Relaxed structures: MgCl2 on HfSSe

In the stack, the two sheets are strained by up to about 3% to share a cell.

The stack (Cl14Hf7Mg7S7Se7), relaxed in r2SCAN+rVV10:
42
Lattice="9.6698 0 0 4.8349 8.3743 0 0 0 23.2524" pbc="T T F"
S 4.144 0.795 6.988
S 10.362 1.993 6.99
S 6.908 3.193 6.988
S 3.452 4.387 6.989
S 9.67 5.583 6.992
S 6.215 6.779 6.99
S 12.435 7.976 6.99
Hf 0.001 0 8.394
Hf 6.217 1.197 8.389
Hf 2.762 2.392 8.39
Hf 8.98 3.59 8.392
Hf 5.525 4.786 8.392
Hf 11.743 5.982 8.393
Hf 8.289 7.178 8.393
Se 2.074 0.396 10.015
Se 8.29 1.599 10.011
Se 4.832 2.79 10.002
Se 11.051 3.987 10.017
Se 7.596 5.185 10.015
Se 4.143 6.381 10.017
Se 10.365 7.578 10.011
Cl 7.897 0.564 13.515
Cl 1.692 1.769 13.509
Cl 5.151 2.964 13.526
Cl 8.602 4.155 13.509
Cl 12.057 5.361 13.508
Cl 5.837 6.548 13.508
Cl 9.284 7.746 13.515
Mg 0.295 0.169 14.859
Mg 3.767 1.348 14.859
Mg 7.216 2.576 14.869
Mg 10.682 3.765 14.859
Mg 4.453 4.948 14.88
Mg 7.903 6.153 14.877
Mg 11.357 7.351 14.885
Cl 5.838 0.968 16.24
Cl 9.29 2.164 16.232
Cl 3.075 3.356 16.235
Cl 6.53 4.561 16.241
Cl 9.98 5.75 16.236
Cl 13.435 6.946 16.238
Cl 7.212 8.146 16.235
